Relaxed point defects in BaHoCuTe3 (Cmcm)

Each is one defect in a periodic cell, named by the atoms that it adds and removes. Nearby atoms may have rearranged, and its site needn't be the most stable one. Unless it was free, the lattice is the bulk crystal's, which may come from another functional.

Ho in place of one Te atom (Ba8Cu8Ho9Te23, charge -1, atomic moments summing to 1.4 μB), loosely relaxed in r2SCAN:
48
Lattice="-6.6289 -7.4634 0 4.4193 0 11.3692 -11.0481 7.4634 0" pbc="T T T"
Ho -8.834 -0.11 0.007
Ho -11.024 7.322 0.101
Ho -13.31 -0.376 0.534
Te -6.617 1.934 0.525
Te -8.771 -5.551 0.595
Te -11.192 1.763 0.735
Te -15.424 1.806 0.855
Ba -10.904 -3.786 2.413
Ba -8.99 3.563 2.381
Ba -6.616 -3.69 2.722
Cu -6.61 0.486 2.729
Ba -2.24 -3.721 2.791
Te -4.401 -0.977 2.815
Cu -2.124 0.453 2.797
Te 0.008 -1.113 2.899
Te -8.81 -0.979 2.876
Cu -12.035 0.425 3.08
Cu -14.522 0.461 3.095
Ho -6.654 5.418 4.071
Te -6.612 2.198 4.835
Te -2.235 2.104 4.897
Te -4.522 -5.283 4.994
Te -10.935 2.207 4.974
Ho -4.42 0.107 5.64
Ho -0.055 0.103 5.625
Ho -8.808 0.157 5.73
Ho -13.249 0.515 5.871
Te -11.112 -1.871 6.244
Te -6.629 -1.912 6.274
Te -2.226 -1.924 6.328
Te -8.763 5.624 6.292
Ba -8.836 -3.675 8.37
Ba -4.423 -3.681 8.405
Cu -6.609 -0.469 8.447
Cu -11.116 -0.429 8.447
Ba -11.002 3.734 8.377
Cu -2.196 -0.468 8.514
Cu 2.297 -0.4 8.511
Te -4.416 1.039 8.524
Te 0.011 1.038 8.49
Ba -6.672 3.664 8.456
Te -8.852 0.922 8.684
Te -13.221 1.132 8.744
Te -6.626 -2.099 10.605
Te -2.184 -2.097 10.613
Te 2.206 -2.079 10.577
Te -4.46 5.334 10.563
Ho 0.005 -0.066 11.306

Ho in place of one Te atom (Ba8Cu8Ho9Te23, charge +2, atomic moments summing to 0.8 μB), loosely relaxed in r2SCAN:
48
Lattice="-6.6289 -7.4634 0 4.4193 0 11.3692 -11.0481 7.4634 0" pbc="T T T"
Ho -11.052 7.343 0.015
Ho -13.182 -0.179 0.112
Ho -8.873 -0.122 0.136
Te -15.349 1.876 0.578
Te -8.92 -5.577 0.669
Te -6.697 1.927 0.75
Te -11.016 1.905 0.793
Ba -6.576 -3.893 2.194
Ba -13.242 3.758 2.718
Cu -6.631 0.326 2.769
Ba -4.496 3.656 2.821
Te 0.017 -0.956 2.917
Cu -15.454 0.56 2.871
Ba -8.841 3.714 2.943
Te -13.277 -1.029 2.984
Te -4.337 -0.991 3.006
Cu -11.048 0.476 2.991
Cu -2.104 0.654 2.989
Te -8.808 -1.181 3.067
Te -4.486 -5.217 4.96
Ho -6.475 -1.875 5.009
Te -11.186 2.137 5.044
Te -1.93 2.405 5.022
Te -6.64 1.615 5.119
Ho -13.377 0.083 5.777
Ho 0.092 0.077 5.752
Ho -3.961 0.335 5.848
Ho -9.235 0.093 5.865
Te -11.206 -2.057 6.437
Te -2.139 -1.946 6.393
Te -8.853 5.464 6.419
Cu -6.567 -0.452 7.313
Ba -4.469 -3.579 8.491
Cu -2.188 -0.401 8.506
Ba -11.011 3.614 8.533
Ba -8.852 -3.645 8.579
Cu -11.117 -0.517 8.587
Cu 2.153 -0.493 8.578
Te -8.773 0.835 8.633
Te -13.334 1.039 8.61
Te 0.001 1.095 8.597
Ba -6.673 3.636 8.611
Te -4.485 0.938 8.662
Te -2.197 -2.042 10.629
Te 2.161 -2.073 10.721
Te -4.449 5.356 10.748
Te -6.597 -2.174 10.851
Ho -0.055 -0.056 11.366

Ho in place of one Te atom (Ba8Cu8Ho9Te23, charge +4, atomic moments summing to 0.6 μB), relaxed in r2SCAN:
48
Lattice="-6.6289 -7.4634 0 4.4193 0 11.3692 -11.0481 7.4634 0" pbc="T T T"
Ho -13.319 -0.261 0.096
Ho -8.725 -0.089 0.08
Te -15.379 1.83 0.53
Te -8.908 -5.535 0.641
Te -11.042 1.815 0.637
Te -6.627 2.002 0.725
Ba -6.522 -3.885 2.168
Ba -13.276 3.738 2.626
Cu -6.579 0.411 2.723
Cu -15.47 0.549 2.847
Ba -8.9 3.687 2.832
Ba -4.433 3.706 2.825
Te -13.324 -1.103 2.936
Te -0.003 -0.978 2.882
Cu -11.242 0.48 2.857
Te -8.754 -1.145 3.003
Cu -2.026 0.705 2.958
Te -4.316 -0.919 3.053
Te -4.464 -5.267 4.944
Ho -6.574 -1.635 4.93
Te -11.241 2.125 4.91
Te -8.414 -4.934 4.962
Te -6.607 1.443 5.196
Ho -13.396 0.037 5.701
Ho 0.121 0.035 5.698
Ho -9.362 0.12 5.826
Ho -3.749 0.559 5.776
Te -8.884 5.409 6.348
Te -11.2 -2.107 6.373
Te -2.32 -1.933 6.373
Cu -2.204 -0.452 8.518
Cu 2.177 -0.544 8.517
Te -13.257 0.916 8.55
Te -0.009 1.029 8.545
Ba -11.067 3.658 8.486
Ba -6.717 3.687 8.54
Ba -4.323 -3.89 8.646
Ba -8.871 -3.666 8.617
Cu -11.081 -0.655 8.591
Te -8.892 0.88 8.602
Te -4.396 1.049 8.611
Cu -6.624 0.224 9.65
Te -2.165 -2.047 10.627
Te -6.541 -2.133 10.703
Te 2.13 -2.085 10.684
Te -4.51 5.269 10.74
Ho -0.02 -0.038 11.328
Ho -6.669 7.322 11.353

Ho in place of one Ba atom (Ba7Cu8Ho9Te24, charge +1), loosely relaxed in r2SCAN:
48
Lattice="-6.6289 -7.4634 0 4.4193 0 11.3692 -11.0481 7.4634 0" pbc="T T T"
Ho -8.819 0.056 0.032
Ho -4.489 -0.031 0.055
Te -8.78 -5.445 0.703
Te -15.542 2.047 0.698
Te -11.059 2.076 0.697
Te -6.588 2.089 0.68
Ho -6.652 -5.233 2.829
Ba -10.956 -3.654 2.838
Ba -2.274 -3.646 2.823
Te -13.179 -0.999 2.816
Te -8.727 -1.04 2.83
Te -0.008 -0.869 2.838
Cu -15.255 0.504 2.838
Cu -10.877 0.501 2.834
Cu -2.513 0.465 2.84
Cu -6.632 0.58 2.837
Ba -8.824 3.789 2.831
Te -4.574 -1.095 2.856
Te -4.493 -5.413 4.967
Te -2.139 2.032 4.967
Te -11.068 2.07 4.963
Te -6.603 2.09 4.991
Ho -13.205 0.002 5.645
Ho -8.83 0.049 5.621
Ho -4.487 0.009 5.677
Ho 0.009 -0.084 5.867
Te -2.234 -2.001 6.341
Te -11.035 -1.98 6.366
Te -6.652 -1.964 6.398
Te -8.803 5.457 6.361
Ba -8.829 -3.689 8.543
Ba -0.024 -3.714 8.489
Ba -4.428 -3.625 8.526
Cu -11.104 -0.465 8.53
Cu -2.159 -0.489 8.526
Cu 2.2 -0.496 8.524
Cu -6.635 -0.449 8.538
Te -4.388 1.042 8.519
Te -13.295 1.069 8.469
Te -8.873 1.056 8.51
Ba -6.608 3.692 8.521
Te 0.026 1.063 8.584
Te -6.615 -1.973 10.709
Te -2.22 -1.998 10.665
Te 2.173 -2.034 10.68
Te -4.402 5.462 10.683
Ho -6.639 7.365 11.183
Ho -8.796 0.038 11.332

Ho in place of one Cu atom (Ba8Cu7Ho9Te24, charge +2), relaxed in r2SCAN:
48
Lattice="-6.6289 -7.4634 0 4.4193 0 11.3692 -11.0481 7.4634 0" pbc="T T T"
Ho -13.285 -0.012 0.023
Te -11.048 2.031 0.649
Te -6.649 2.06 0.564
Te -8.814 -5.403 0.659
Te -15.452 2.031 0.675
Ba -6.602 -3.843 2.834
Te -9.107 -1.09 2.845
Te -4.131 -1.099 2.835
Te -13.282 -1.023 2.849
Te 0.011 -1.008 2.826
Ho -6.624 0.275 2.814
Cu -15.471 0.5 2.843
Cu -11.207 0.592 2.841
Cu -2.052 0.594 2.832
Ba -13.192 3.619 2.84
Ba -4.455 3.694 2.826
Ba -8.894 3.822 2.839
Te -4.406 -5.423 4.999
Te -11.043 2.037 5.027
Te -2.186 2.052 5.004
Te -6.632 2.039 5.086
Ho -13.292 0.01 5.692
Ho 0.049 -0.002 5.657
Ho -8.981 -0.024 5.816
Ho -4.247 -0.036 5.789
Te -6.603 -1.946 6.278
Te -11.101 -2.045 6.36
Te -2.15 -2.029 6.441
Te -8.848 5.435 6.385
Ba -8.839 -3.702 8.435
Ba -4.4 -3.746 8.526
Cu -11.033 -0.505 8.515
Cu -6.603 -0.497 8.489
Cu 2.184 -0.489 8.532
Te -13.255 1.014 8.523
Te -0.014 1.047 8.484
Te -4.42 1.065 8.522
Ba -6.642 3.747 8.547
Ba 0.003 -3.757 8.597
Cu -2.246 -0.493 8.596
Te -8.828 1.017 8.558
Te -6.671 -2.056 10.637
Te 2.245 -2.027 10.686
Te -4.407 5.426 10.672
Te -2.206 -1.942 10.802
Ho 0.156 0.004 11.221
Ho -13.215 0.007 11.348
Ho -4.577 -0.04 11.25

Cu in place of one Te atom (Ba8Cu9Ho8Te23, charge +1), relaxed in r2SCAN:
48
Lattice="-6.6289 -7.4634 0 4.4193 0 11.3692 -11.0481 7.4634 0" pbc="T T T"
Ho -8.826 0.007 0.001
Ho -4.422 0.014 0.008
Ho -0.01 -0.004 0.014
Te -8.835 -5.431 0.681
Te -15.452 1.988 0.687
Te -11.051 2.006 0.717
Te -6.629 2.04 0.694
Ba -11.08 -3.678 2.85
Ba -6.628 -3.718 2.838
Te -8.846 -1.022 2.841
Te -4.417 -1.014 2.843
Te -0.007 -1.024 2.839
Cu -13.274 -0.43 2.842
Cu -15.56 0.514 2.828
Cu -10.978 0.503 2.839
Cu -6.62 0.502 2.842
Cu -2.222 0.511 2.838
Ba -13.268 3.716 2.835
Ba -8.782 3.817 2.844
Te -4.404 -5.481 4.977
Te -11.048 1.999 4.969
Te -6.632 2.032 4.998
Te -2.208 2.031 4.994
Ho -8.823 -0.005 5.673
Ho -4.418 0.005 5.684
Ho -0.018 -0.001 5.693
Ho -13.249 0 5.752
Te -11.066 -2.018 6.339
Te -8.81 5.439 6.305
Te -6.631 -2.012 6.389
Te -2.22 -2.022 6.365
Ba -0.006 -3.694 8.521
Cu -11.052 -0.53 8.53
Cu -2.215 -0.501 8.527
Cu 2.229 -0.5 8.473
Te -13.238 1.019 8.525
Te -8.862 1.025 8.527
Te -4.437 1.008 8.533
Te 0.01 1.011 8.524
Ba -6.626 3.732 8.532
Ba -2.209 3.7 8.52
Ba -4.413 -3.725 8.555
Cu -6.662 -0.504 8.553
Te -6.65 -2.018 10.736
Te -2.205 -2.014 10.7
Te 2.211 -2.003 10.657
Te -4.397 5.442 10.72
Ho -8.827 -0.007 11.301

Cu in place of one Te atom (Ba8Cu9Ho8Te23, charge +3), loosely relaxed in r2SCAN:
48
Lattice="-6.6289 -7.4634 0 4.4193 0 11.3692 -11.0481 7.4634 0" pbc="T T T"
Ho -8.867 -0.059 0.027
Ho -0.031 -0.012 0.003
Te -15.492 2.09 0.482
Te -8.835 -5.434 0.664
Te -6.726 2.048 0.684
Te -11.321 1.793 0.965
Cu -15.568 0.595 2.495
Ba -2.29 -3.323 2.649
Ba -6.55 -3.809 2.842
Te -8.735 -1.202 2.832
Te 0.083 -0.971 2.829
Cu -6.719 0.547 2.841
Cu -2.204 0.529 2.844
Te -4.499 -0.881 2.854
Ba -4.397 3.583 2.851
Ba -8.882 3.688 2.879
Cu -10.566 0.457 2.988
Cu -13.008 1.05 3.139
Te -4.072 -5.674 4.682
Te -11.111 1.9 4.994
Te -6.67 2.007 5.023
Te -2.144 1.993 5.032
Ho -8.774 -0.129 5.641
Ho -0.026 -0.073 5.711
Ho -4.42 -0.01 5.739
Ho -13.193 -0.154 5.959
Te -8.819 5.373 6.293
Te -11.033 -2.12 6.364
Te -6.581 -2.089 6.407
Te -2.226 -2.055 6.36
Cu 2.203 -0.522 8.438
Te -8.891 0.973 8.443
Ba -0.032 -3.705 8.503
Cu -11.104 -0.584 8.537
Cu -2.204 -0.515 8.522
Te 0.031 1.011 8.483
Ba -6.66 3.657 8.514
Cu -6.677 -0.561 8.571
Te -13.288 1.02 8.556
Te -4.467 0.972 8.59
Ba -2.214 3.642 8.554
Ba -4.434 -3.678 8.667
Te 2.19 -2.004 10.635
Te -2.211 -1.998 10.714
Te -4.477 5.367 10.731
Te -6.75 -2.021 10.802
Ho -8.999 -0.037 11.14
Ho -0.03 0.034 11.347

Cu in place of one Te atom (Ba8Cu9Ho8Te23, charge -1), loosely relaxed in r2SCAN:
48
Lattice="-6.6289 -7.4634 0 4.4193 0 11.3692 -11.0481 7.4634 0" pbc="T T T"
Ho -4.462 0.021 0.006
Ho -8.86 0.005 0.065
Ho -13.282 -0.041 0.277
Te -8.881 -5.414 0.648
Te -15.513 2.019 0.656
Te -6.629 2.077 0.705
Te -11.027 1.996 0.807
Ba -6.63 -3.788 2.817
Ba -11.02 -3.532 2.845
Te -4.395 -1.02 2.846
Te -0.059 -0.957 2.786
Cu -13.108 -0.826 2.84
Cu -10.981 0.227 2.844
Cu -15.181 0.303 2.838
Cu -2.212 0.549 2.834
Cu -6.494 0.573 2.845
Ba -13.269 3.713 2.838
Te -8.657 -1.004 2.901
Ba -8.783 3.988 2.864
Te -11.033 1.985 4.906
Te -4.476 -5.438 4.987
Te -6.648 2.069 5.01
Te -2.251 2.052 4.997
Ho -13.304 -0.043 5.389
Ho -0.052 0.007 5.645
Ho -8.867 0.033 5.747
Ho -4.452 0.028 5.692
Te -8.882 5.414 6.3
Te -11.089 -2.01 6.364
Te -6.646 -2.005 6.385
Te -2.25 -2.028 6.369
Te -13.282 0.943 8.37
Ba -4.433 -3.772 8.527
Ba -8.856 -3.694 8.541
Cu -6.593 -0.497 8.535
Cu -2.218 -0.526 8.528
Cu 2.18 -0.534 8.467
Te -0.03 1.006 8.507
Ba -11.071 3.661 8.529
Ba -6.657 3.713 8.532
Cu -11.054 -0.541 8.557
Te -4.415 1.025 8.56
Te -8.844 0.958 8.666
Te -6.643 -2.012 10.717
Te -2.239 -2.022 10.689
Te 2.16 -2.019 10.655
Te -4.447 5.429 10.74
Ho -2.257 -7.425 11.283

Cu in place of one Te atom (Ba8Cu9Ho8Te23, charge -3), loosely relaxed in r2SCAN:
48
Lattice="-6.6289 -7.4634 0 4.4193 0 11.3692 -11.0481 7.4634 0" pbc="T T T"
Ho -8.824 0.046 0.08
Ho -13.238 -0.095 0.466
Te -8.87 -5.419 0.664
Te -15.512 2.013 0.655
Te -10.987 2.031 0.722
Te -6.599 2.071 0.718
Ba -6.643 -3.745 2.811
Cu -13.256 -1.119 2.84
Te -4.402 -1.043 2.84
Te -0.085 -0.998 2.772
Cu -15.235 0.24 2.83
Cu -11.286 0.253 2.842
Cu -6.55 0.518 2.847
Cu -2.244 0.503 2.834
Ba -13.237 3.626 2.828
Ba -11.054 -3.466 2.86
Te -8.741 -0.959 2.914
Ba -8.828 3.953 2.873
Te -4.458 -5.44 4.971
Te -11 2.022 5.01
Te -2.232 2.048 4.972
Te -6.611 2.061 5.01
Ho -13.256 -0.105 5.198
Ho -0.009 0.013 5.612
Ho -4.425 0.05 5.682
Ho -8.833 0.081 5.787
Te -8.875 5.456 6.339
Te -11.035 -2.002 6.367
Te -6.6 -2.004 6.393
Te -2.223 -2.011 6.383
Te -13.3 0.934 8.333
Ba -4.401 -3.761 8.53
Cu -11.045 -0.482 8.534
Cu -6.575 -0.482 8.531
Cu -2.222 -0.464 8.523
Cu 2.125 -0.509 8.533
Te -0.031 1.054 8.497
Ba -11.049 3.607 8.488
Ba -6.644 3.748 8.526
Ba -8.838 -3.637 8.563
Te -4.402 1.065 8.55
Te -8.807 0.966 8.724
Te -6.6 -2.007 10.715
Te -2.2 -2.009 10.666
Te 2.161 -2.039 10.663
Te -4.435 5.457 10.702
Ho -2.234 -7.418 11.262
Ho -0.023 0.04 11.366

Cu in place of one Te atom (Ba8Cu9Ho8Te23, charge +2, atomic moments summing to 0.5 μB), loosely relaxed in r2SCAN:
48
Lattice="-6.6289 -7.4634 0 4.4193 0 11.3692 -11.0481 7.4634 0" pbc="T T T"
Ho -4.43 0.011 0.001
Ho -0.013 -0.022 0.027
Te -15.455 2.038 0.616
Te -8.827 -5.445 0.688
Te -11.102 2.005 0.681
Te -6.651 2.046 0.685
Cu -15.516 0.533 2.697
Cu -10.7 0.507 2.703
Ba -2.238 -3.548 2.755
Te -8.769 -1.113 2.827
Te -4.45 -0.972 2.85
Cu -6.637 0.527 2.839
Cu -2.206 0.497 2.845
Ba -8.827 3.746 2.84
Ba -6.6 -3.771 2.859
Te 0.053 -1 2.853
Ba -4.413 3.675 2.852
Cu -13.107 0.629 3.067
Te -11.182 1.866 4.839
Te -4.304 -5.568 4.893
Te -6.676 2.013 5.011
Te -2.192 1.998 5.014
Ho -8.833 -0.068 5.648
Ho -4.428 -0.018 5.702
Ho -0.029 -0.033 5.719
Ho -13.297 -0.119 5.88
Te -11.075 -2.069 6.343
Te -8.863 5.363 6.33
Te -6.632 -2.051 6.389
Te -2.226 -2.055 6.369
Cu -11.072 -0.556 8.529
Cu -2.205 -0.523 8.529
Cu 2.2 -0.542 8.492
Te -8.882 0.992 8.489
Te -4.442 0.979 8.534
Te 0.014 1.002 8.521
Ba -6.637 3.677 8.547
Ba -2.218 3.677 8.545
Ba -4.434 -3.709 8.605
Ba -0.031 -3.718 8.559
Cu -6.669 -0.533 8.554
Te -13.271 0.998 8.557
Te -2.207 -2.019 10.714
Te 2.204 -2.024 10.684
Te -4.414 5.427 10.741
Te -6.699 -2.009 10.773
Ho -8.883 0 11.272
Ho -4.415 -0.012 11.358

Cu in place of one Te atom (Ba8Cu9Ho8Te23, charge -2, atomic moments summing to 0.5 μB), loosely relaxed in r2SCAN:
48
Lattice="-6.6289 -7.4634 0 4.4193 0 11.3692 -11.0481 7.4634 0" pbc="T T T"
Ho -8.828 0.036 0.086
Ho -13.242 -0.079 0.4
Te -8.859 -5.418 0.639
Te -15.507 2.003 0.669
Te -11 2.012 0.747
Te -6.6 2.053 0.703
Ba -6.63 -3.74 2.805
Cu -13.26 -1.035 2.837
Te -4.404 -1.022 2.843
Te -0.088 -0.989 2.767
Cu -15.279 0.243 2.832
Cu -11.231 0.224 2.839
Cu -2.242 0.53 2.819
Ba -13.241 3.662 2.827
Ba -11.101 -3.471 2.859
Te -8.733 -0.974 2.918
Cu -6.559 0.533 2.861
Ba -8.789 3.95 2.875
Te -4.46 -5.454 4.958
Te -11.008 2.009 4.978
Te -6.609 2.049 5.035
Te -2.229 2.046 4.979
Ho -13.261 -0.087 5.262
Ho -0.009 0 5.616
Ho -4.426 0.043 5.694
Ho -8.835 0.069 5.78
Te -8.871 5.444 6.338
Te -11.038 -2.007 6.359
Te -6.61 -1.998 6.389
Te -2.227 -2.006 6.365
Te -13.291 0.933 8.339
Ba -4.411 -3.768 8.532
Cu -11.044 -0.5 8.536
Cu -6.568 -0.484 8.534
Cu -2.218 -0.485 8.524
Cu 2.127 -0.497 8.526
Te -0.039 1.051 8.488
Ba -11.048 3.632 8.491
Ba -6.644 3.744 8.53
Ba -8.839 -3.655 8.562
Te -4.393 1.058 8.565
Te -8.807 0.961 8.709
Te -6.593 -2.006 10.726
Te -2.206 -2.002 10.686
Te 2.162 -2.02 10.671
Te -4.434 5.446 10.71
Ho -2.229 -7.428 11.257
Ho -0.019 0.037 11.36

Cu in place of one Ba atom (Ba7Cu9Ho8Te24, charge -1), loosely relaxed in r2SCAN:
48
Lattice="-6.6289 -7.4634 0 4.4193 0 11.3692 -11.0481 7.4634 0" pbc="T T T"
Ho -8.882 0.04 0.09
Ho -4.377 -0.004 0.071
Ho -11.046 7.393 0.076
Te -8.827 -5.445 0.73
Te -15.472 1.99 0.744
Te -6.594 2.041 0.691
Te -11.081 2.052 0.721
Ba -10.922 -3.67 2.908
Ba -2.362 -3.696 2.906
Te -0.023 -1.061 2.894
Te -13.229 -0.988 2.868
Te -8.744 -1.027 2.873
Te -4.488 -1.019 2.86
Cu -15.515 0.47 2.927
Cu -10.897 0.494 2.866
Cu -2.284 0.46 2.887
Cu -6.613 0.566 2.873
Ba -8.811 3.765 2.853
Te -2.188 2.028 5.018
Te -11.051 2.058 5.007
Te -6.611 2.081 5.03
Te -4.445 -5.445 5.053
Ho -8.82 0.035 5.668
Ho -4.404 0.043 5.673
Ho -13.278 0.057 5.71
Ho -0.015 0.063 5.69
Te -2.223 -2.027 6.34
Te -11.044 -1.963 6.421
Te -6.642 -1.951 6.425
Te -8.82 5.488 6.42
Ba -4.464 -3.726 8.447
Cu -2.242 -0.53 8.47
Te -8.849 1.059 8.547
Ba -6.61 3.712 8.532
Ba -2.201 3.71 8.501
Ba -11.038 3.767 8.465
Cu -11.053 -0.451 8.592
Cu -6.66 -0.489 8.593
Cu 2.222 -0.472 8.602
Te -4.419 1.01 8.576
Te -0.023 0.988 8.572
Te -13.256 1.064 8.619
Te 2.201 -2.063 10.716
Te -6.626 -2.034 10.737
Te -2.224 -1.995 10.681
Te -4.402 5.414 10.703
Cu -2.202 -4.491 11.254
Ho -8.834 -0.01 11.366

Cu in place of one Ho atom (Ba8Cu9Ho7Te24, charge -2), loosely relaxed in r2SCAN:
48
Lattice="-6.6289 -7.4634 0 4.4193 0 11.3692 -11.0481 7.4634 0" pbc="T T T"
Ho -13.285 0.014 0.026
Ho -8.825 -0.009 0.02
Ho -4.429 -0.019 0.006
Te -8.952 -5.395 0.73
Te -10.978 2.02 0.718
Te -6.626 2.005 0.701
Te -15.278 2.095 0.729
Ba -6.56 -3.89 2.718
Te 0.029 -0.898 2.701
Cu -15.399 0.522 2.845
Cu -6.591 0.485 2.846
Ba -8.838 3.873 2.792
Ba -11.036 -3.715 2.865
Ba -2.127 -3.648 2.875
Te -8.772 -1.078 2.869
Te -4.428 -1.062 2.862
Te -13.181 -0.99 2.897
Cu -10.94 0.487 2.873
Cu -2.238 0.477 2.885
Te -4.377 -5.446 5.044
Te -10.995 2.017 5.032
Te -6.61 2.021 4.986
Te -2.185 2.019 5.018
Ho 0.038 -0.065 5.549
Ho -8.797 -0.013 5.714
Ho -4.398 0.004 5.69
Ho -13.236 0.024 5.769
Te -8.799 5.39 6.343
Te -11.012 -2.022 6.398
Te -6.578 -2.032 6.395
Te -2.21 -2.033 6.384
Cu 2.125 -0.564 8.415
Cu -6.58 -0.497 8.534
Cu -2.286 -0.507 8.543
Te -0.042 0.962 8.48
Te -8.751 1.058 8.536
Te -4.424 1.067 8.536
Ba -11.058 3.649 8.537
Ba -4.39 -3.862 8.559
Ba -8.782 -3.744 8.566
Cu -10.896 -0.524 8.584
Te -13.169 0.926 8.643
Ba -6.576 3.885 8.72
Cu 2.951 0.289 10.566
Te -2.236 -2.05 10.688
Te 2.082 -2.099 10.715
Te -6.581 -2.009 10.694
Te -4.263 5.402 10.708

Cu in place of one Ho atom (Ba8Cu9Ho7Te24, charge -1, atomic moments summing to 0.7 μB), relaxed in r2SCAN:
48
Lattice="-6.6289 -7.4634 0 4.4193 0 11.3692 -11.0481 7.4634 0" pbc="T T T"
Ho -13.261 0 0.023
Ho -8.825 -0.009 0.016
Ho -4.454 -0.02 -0.001
Te -8.961 -5.393 0.72
Te -10.985 2.03 0.721
Te -6.634 2.017 0.699
Te -15.286 2.092 0.715
Ba -6.564 -3.887 2.742
Te 0.037 -0.856 2.673
Cu -15.385 0.549 2.828
Cu -6.604 0.503 2.843
Ba -8.824 3.853 2.808
Ba -11.051 -3.715 2.885
Ba -2.123 -3.64 2.891
Te -8.775 -1.061 2.867
Te -13.186 -0.981 2.902
Te -4.431 -1.038 2.854
Cu -10.948 0.497 2.863
Cu -2.237 0.487 2.866
Te -4.371 -5.45 5.048
Te -10.993 2.011 5.036
Te -6.618 2.024 4.995
Te -2.179 2.011 5.016
Ho 0.032 -0.064 5.561
Ho -8.79 -0.012 5.713
Ho -4.405 0.009 5.697
Ho -13.227 0.018 5.771
Te -8.799 5.397 6.341
Te -11.002 -2.01 6.398
Te -6.577 -2.032 6.394
Te -2.206 -2.032 6.371
Cu 2.105 -0.589 8.432
Ba -4.382 -3.85 8.541
Ba -8.793 -3.742 8.55
Cu -6.576 -0.505 8.547
Cu -2.271 -0.517 8.538
Te -8.744 1.047 8.539
Te -0.039 0.958 8.475
Te -4.42 1.054 8.539
Ba -11.055 3.647 8.517
Cu -10.893 -0.529 8.606
Te -13.172 0.885 8.665
Ba -6.568 3.889 8.703
Cu 2.947 0.275 10.581
Te -2.238 -2.058 10.677
Te 2.077 -2.114 10.729
Te -6.577 -2.026 10.694
Te -4.254 5.396 10.719
